Relaxed structures: Si0.34375Ge0.65625/Ge on Si(110)

Each layer is strained to the substrate's lattice, and an alloy is one quasirandom cell.

A superlattice of the two layers (Ge106Si22), relaxed in r2SCAN:
128
Lattice="7.682 0 0 0 10.864 0 0 0 32.2762" pbc="T T T"
Ge 3.851 0.023 0.998
Ge 7.671 0.012 0.981
Si 1.925 4.117 0.991
Ge 5.758 4.086 1.017
Si 0.016 5.432 1.008
Si 3.827 5.452 1.015
Ge 1.923 9.486 0.987
Ge 5.759 9.452 1.02
Ge 3.865 1.384 3.001
Ge 7.658 1.374 2.971
Ge 1.915 2.779 2.961
Si 5.768 2.755 2.992
Ge 7.657 6.742 3.008
Si 3.866 6.769 2.956
Ge 1.943 8.129 2.986
Si 5.741 8.123 2.992
Ge 3.857 0.039 5.023
Ge 7.669 0.017 4.973
Ge 5.784 4.041 4.995
Ge 1.898 4.102 4.989
Ge 3.859 5.471 4.953
Si 7.664 5.459 5.025
Ge 5.757 9.43 4.992
Ge 1.927 9.491 4.986
Si 3.867 1.378 6.988
Ge 7.657 1.374 6.982
Si 5.737 2.734 6.987
Ge 1.949 2.755 7.008
Si 7.654 6.745 6.988
Ge 3.868 6.765 7.004
Ge 1.89 8.126 6.98
Si 5.789 8.121 6.987
Ge 3.861 0.033 8.946
Si 0.007 5.44 8.943
Ge 7.665 0.014 8.976
Si 1.923 4.124 8.963
Ge 5.759 4.065 8.97
Si 3.833 5.445 8.989
Ge 5.762 9.435 8.968
Ge 1.922 9.495 8.97
Ge 1.914 2.785 10.933
Si 3.867 6.762 10.927
Ge 3.867 1.383 10.965
Ge 7.656 1.378 10.961
Si 5.767 2.759 10.964
Ge 7.656 6.739 10.957
Ge 1.946 8.128 10.964
Si 5.739 8.119 10.951
Ge 3.86 5.474 12.928
Ge 5.756 9.429 12.947
Ge 3.86 0.037 12.986
Ge 7.666 0.01 12.952
Ge 5.782 4.041 12.97
Ge 1.898 4.105 12.964
Si 7.662 5.462 12.982
Ge 1.928 9.493 12.963
Si 7.651 6.769 14.928
Si 3.87 1.362 14.96
Ge 7.653 1.355 14.966
Ge 1.946 2.718 14.952
Si 5.738 2.719 14.957
Ge 3.87 6.794 14.959
Ge 1.887 8.138 14.964
Si 5.791 8.143 14.954
Ge 3.85 0.033 16.935
Ge 5.762 4.026 16.946
Ge 7.671 5.465 16.927
Ge 5.765 9.46 16.939
Ge 7.675 0.024 16.986
Ge 1.917 4.055 16.971
Ge 3.849 5.449 16.976
Ge 1.919 9.487 16.972
Ge 3.843 1.325 18.993
Ge 7.679 1.331 19.021
Ge 1.92 2.74 19.008
Ge 5.761 2.74 19.003
Ge 3.843 6.761 19.012
Ge 7.679 6.761 18.986
Ge 1.922 8.172 19.007
Ge 5.76 8.174 18.998
Ge 3.84 0.024 21.041
Ge 1.921 4.045 21.05
Ge 5.76 4.048 21.044
Ge 0 5.457 21.035
Ge 5.761 9.478 21.044
Ge 0 0.023 21.057
Ge 3.84 5.457 21.053
Ge 1.92 9.475 21.05
Ge -0.001 1.333 23.093
Ge 3.841 1.332 23.084
Ge 1.92 2.742 23.093
Ge 5.761 2.742 23.087
Ge 0 6.76 23.084
Ge 3.841 6.761 23.095
Ge 1.92 8.169 23.09
Ge 5.761 8.171 23.087
Ge 3.841 0.023 25.126
Ge 7.681 0.023 25.131
Ge 1.921 4.048 25.137
Ge 5.761 4.046 25.131
Ge 3.842 5.458 25.139
Ge 7.681 5.457 25.133
Ge 1.92 9.479 25.128
Ge 5.761 9.477 25.131
Ge 3.841 1.326 27.171
Ge 7.681 1.326 27.171
Ge 1.92 2.735 27.175
Ge 5.761 2.737 27.171
Ge -0.001 6.766 27.177
Ge 3.841 6.768 27.181
Ge 1.92 8.176 27.169
Ge 5.762 8.179 27.18
Ge 0.004 0.03 29.217
Ge 3.837 0.026 29.218
Ge 1.92 4.043 29.216
Ge 5.762 4.05 29.209
Ge 0.002 5.456 29.22
Ge 3.838 5.454 29.219
Ge 1.919 9.474 29.213
Ge 5.763 9.48 29.229
Ge 0.004 1.352 31.248
Ge 1.922 8.156 31.246
Ge 3.837 1.349 31.251
Ge 1.923 2.78 31.287
Ge 5.759 2.756 31.255
Ge 0.002 6.735 31.285
Ge 3.838 6.733 31.279
Ge 5.76 8.147 31.259
